Relaxed crystal structures

PtGeSe (Pmn21), relaxed in r2SCAN+rVV10:
{"group": "Pmn2_1", "cell": {"a": 3.788, "b": 4.989, "c": 6.026}, "sites": [["Pt", "2a", 0, 0.7627, 0.003], ["Ge", "2a", 0, 0.9587, 0.3752], ["Se", "2a", 0, 0.5586, 0.6192]]}

Ba4PtSe3 (Pm-3m), relaxed in r2SCAN+rVV10:
{"group": "Pm-3m", "cell": {"a": 6.547}, "sites": [["Pt", "1a", 0, 0, 0], ["Ba", "1b", 0.5, 0.5, 0.5], ["Ba", "3d", 0.5, 0, 0], ["Se", "3c", 0, 0.5, 0.5]]}

Ba4PtSe3 (R-3m), relaxed in r2SCAN+rVV10:
{"group": "R-3m", "cell": {"a": 4.627, "c": 45.365}, "sites": [["Pt", "3a", 0, 0, 0], ["Ba", "6c", 0, 0, 0.1242], ["Ba", "6c", 0, 0, 0.3729], ["Se", "6c", 0, 0, 0.2514], ["Se", "3b", 0, 0, 0.5]]}

Ra4PtSe3 (Pm-3m), relaxed in r2SCAN+rVV10:
{"group": "Pm-3m", "cell": {"a": 6.73}, "sites": [["Pt", "1a", 0, 0, 0], ["Ra", "1b", 0.5, 0.5, 0.5], ["Ra", "3d", 0.5, 0, 0], ["Se", "3c", 0, 0.5, 0.5]]}

Ra4PtSe3 (P4/mmm), relaxed in r2SCAN+rVV10:
{"group": "P4/mmm", "cell": {"a": 4.763, "c": 13.443}, "sites": [["Pt", "1a", 0, 0, 0], ["Ra", "1c", 0.5, 0.5, 0], ["Ra", "2g", 0, 0, 0.2443], ["Se", "2h", 0.5, 0.5, 0.2487], ["Se", "1b", 0, 0, 0.5], ["Ra", "1d", 0.5, 0.5, 0.5]]}

Y2PtSe2 (R-3m), relaxed in r2SCAN+rVV10:
{"group": "R-3m", "cell": {"a": 4.121, "c": 28.193}, "sites": [["Pt", "3a", 0, 0, 0], ["Y", "6c", 0, 0, 0.3958], ["Se", "6c", 0, 0, 0.222]]}

NiPtSi2Se2 (Pm), relaxed in r2SCAN+rVV10:
{"group": "Pm", "cell": {"a": 4.732, "b": 3.614, "c": 5.917, "beta": 90.21}, "sites": [["Pt", "1a", 0.98, 0, 0.771], ["Ni", "1b", 0.4919, 0.5, 0.2408], ["Si", "1a", 0.2115, 0, 0.1251], ["Si", "1b", 0.6895, 0.5, 0.8903], ["Se", "1a", 0.802, 0, 0.3594], ["Se", "1b", 0.318, 0.5, 0.6213]]}

Sr4PtSe3 (Pm-3m), relaxed in r2SCAN+rVV10:
{"group": "Pm-3m", "cell": {"a": 6.205}, "sites": [["Pt", "1a", 0, 0, 0], ["Sr", "1b", 0.5, 0.5, 0.5], ["Sr", "3d", 0.5, 0, 0], ["Se", "3c", 0, 0.5, 0.5]]}
